Relaxed structures from a DFT study of the reaction N2H4* → NH2NH* + H* on Rh(111) precovered with 7.9 NH per nm²

They can include metastable forms and reference structures, such as a clean host or a free molecule. Learned potentials proposed many of the starting structures, and made any amorphous part.

A slab (H8N8Rh64), relaxed in rev-vdW-DF2 with the first 32 atoms held:
80
Lattice="10.7803 0 0 -5.3901 9.336 0 0 0 22.5" pbc="T T F"
Rh 0 1.556 6
Rh 2.695 1.556 6
Rh 5.39 1.556 6
Rh 8.085 1.556 6
Rh -1.347 3.89 6
Rh 1.347 3.89 6
Rh 4.043 3.89 6
Rh 6.738 3.89 6
Rh -2.695 6.224 6
Rh 0 6.224 6
Rh 2.695 6.224 6
Rh 5.39 6.224 6
Rh -4.043 8.558 6
Rh -1.348 8.558 6
Rh 1.348 8.558 6
Rh 4.043 8.558 6
Rh 1.347 0.778 8.2
Rh 4.043 0.778 8.2
Rh 6.738 0.778 8.2
Rh 9.433 0.778 8.2
Rh 0 3.112 8.2
Rh 2.695 3.112 8.2
Rh 5.39 3.112 8.2
Rh 8.085 3.112 8.2
Rh -1.347 5.446 8.2
Rh 1.347 5.446 8.2
Rh 4.043 5.446 8.2
Rh 6.738 5.446 8.2
Rh -2.695 7.78 8.2
Rh 0 7.78 8.2
Rh 2.695 7.78 8.2
Rh 5.39 7.78 8.2
Rh -1.349 6.995 10.341
Rh 8.096 0.007 10.363
Rh 10.777 0.002 10.385
Rh 1.348 2.344 10.371
Rh 4.044 2.328 10.355
Rh 6.743 2.333 10.379
Rh 9.43 2.324 10.384
Rh -2.697 4.672 10.41
Rh -0.014 4.668 10.4
Rh 2.691 4.662 10.369
Rh 5.393 4.667 10.361
Rh -4.039 6.995 10.403
Rh 1.347 7.008 10.355
Rh 4.051 7.003 10.391
Rh -2.701 9.328 10.379
Rh -0.003 9.327 10.357
Rh 5.3 1.508 12.503
Rh 2.665 6.227 12.521
Rh 1.333 8.602 12.539
Rh 2.749 1.575 12.602
Rh 4.03 3.837 12.56
Rh -2.646 6.258 12.57
Rh -1.332 8.572 12.608
Rh 8.041 1.531 12.733
Rh 0.049 1.556 12.721
Rh -1.399 3.878 12.699
Rh 1.394 3.939 12.749
Rh 6.68 3.897 12.681
Rh 5.371 6.177 12.676
Rh -4.053 8.534 12.69
Rh 3.996 8.552 12.72
Rh -0.004 6.269 12.752
N 1.501 0.777 13.862
N -0.001 3.142 13.877
N 7.994 3.121 13.906
N 5.259 4.599 13.886
N 1.452 5.564 13.901
N -1.423 7.077 13.891
N 5.365 7.721 13.889
N 2.571 9.268 13.91
H 1.491 0.801 14.889
H -0.017 3.135 14.905
H 8.004 3.142 14.934
H 5.243 4.584 14.914
H 1.493 5.573 14.927
H -1.477 7.119 14.916
H 5.386 7.732 14.917
H 2.506 9.231 14.935
